Relaxed crystal structures

Pr2Cu2Sn3 (Cmcm), relaxed in r2SCAN:
{"group": "Cmcm", "cell": {"a": 4.666, "b": 19.731, "c": 7.167}, "sites": [["Pr", "4c", 0, 0.0455, 0.25], ["Pr", "4c", 0, 0.838, 0.25], ["Cu", "8f", 0, 0.3036, 0.5665], ["Sn", "4c", 0, 0.2194, 0.25], ["Sn", "8f", 0, 0.4296, 0.0512]]}

Li2Ca2Sn3 (Cmcm), relaxed in r2SCAN:
{"group": "Cmcm", "cell": {"a": 4.677, "b": 20.346, "c": 7.54}, "sites": [["Li", "8f", 0, 0.1929, 0.0608], ["Ca", "4c", 0, 0.3396, 0.25], ["Ca", "4c", 0, 0.5558, 0.25], ["Sn", "4c", 0, 0.7223, 0.25], ["Sn", "8f", 0, 0.0649, 0.5629]]}

Nd2Zn2Ga3 (Cmcm), relaxed in r2SCAN:
{"group": "Cmcm", "cell": {"a": 4.404, "b": 18.855, "c": 6.992}, "sites": [["Nd", "4c", 0, 0.0504, 0.25], ["Nd", "4c", 0, 0.8398, 0.25], ["Zn", "8f", 0, 0.3177, 0.5665], ["Ga", "4c", 0, 0.2229, 0.25], ["Ga", "8f", 0, 0.4407, 0.0736]]}

La2Pd3Cu2 (Cmcm), relaxed in r2SCAN:
{"group": "Cmcm", "cell": {"a": 4.134, "b": 18.92, "c": 7.25}, "sites": [["La", "4c", 0, 0.0667, 0.25], ["La", "4c", 0, 0.8406, 0.25], ["Pd", "4c", 0, 0.2218, 0.25], ["Pd", "8f", 0, 0.4342, 0.0606], ["Cu", "8f", 0, 0.3023, 0.5537]]}

Ca2Cu2Sn3 (Cmcm), relaxed in r2SCAN:
{"group": "Cmcm", "cell": {"a": 4.581, "b": 19.59, "c": 7.199}, "sites": [["Ca", "4c", 0, 0.0483, 0.25], ["Ca", "4c", 0, 0.8378, 0.25], ["Cu", "8f", 0, 0.3036, 0.5677], ["Sn", "4c", 0, 0.2237, 0.25], ["Sn", "8f", 0, 0.43, 0.0548]]}

Pr2Cu2Ge3 (Cmcm), relaxed in r2SCAN:
{"group": "Cmcm", "cell": {"a": 4.406, "b": 18.444, "c": 6.82}, "sites": [["Pr", "4c", 0, 0.0516, 0.25], ["Pr", "4c", 0, 0.839, 0.25], ["Cu", "8f", 0, 0.3125, 0.5674], ["Ge", "4c", 0, 0.2219, 0.25], ["Ge", "8f", 0, 0.4368, 0.0662]]}

Nd2Zn2In3 (Cmcm), relaxed in r2SCAN:
{"group": "Cmcm", "cell": {"a": 4.624, "b": 20.143, "c": 7.336}, "sites": [["Nd", "4c", 0, 0.0473, 0.25], ["Nd", "4c", 0, 0.8381, 0.25], ["Zn", "8f", 0, 0.3127, 0.5669], ["In", "4c", 0, 0.2217, 0.25], ["In", "8f", 0, 0.435, 0.0616]]}
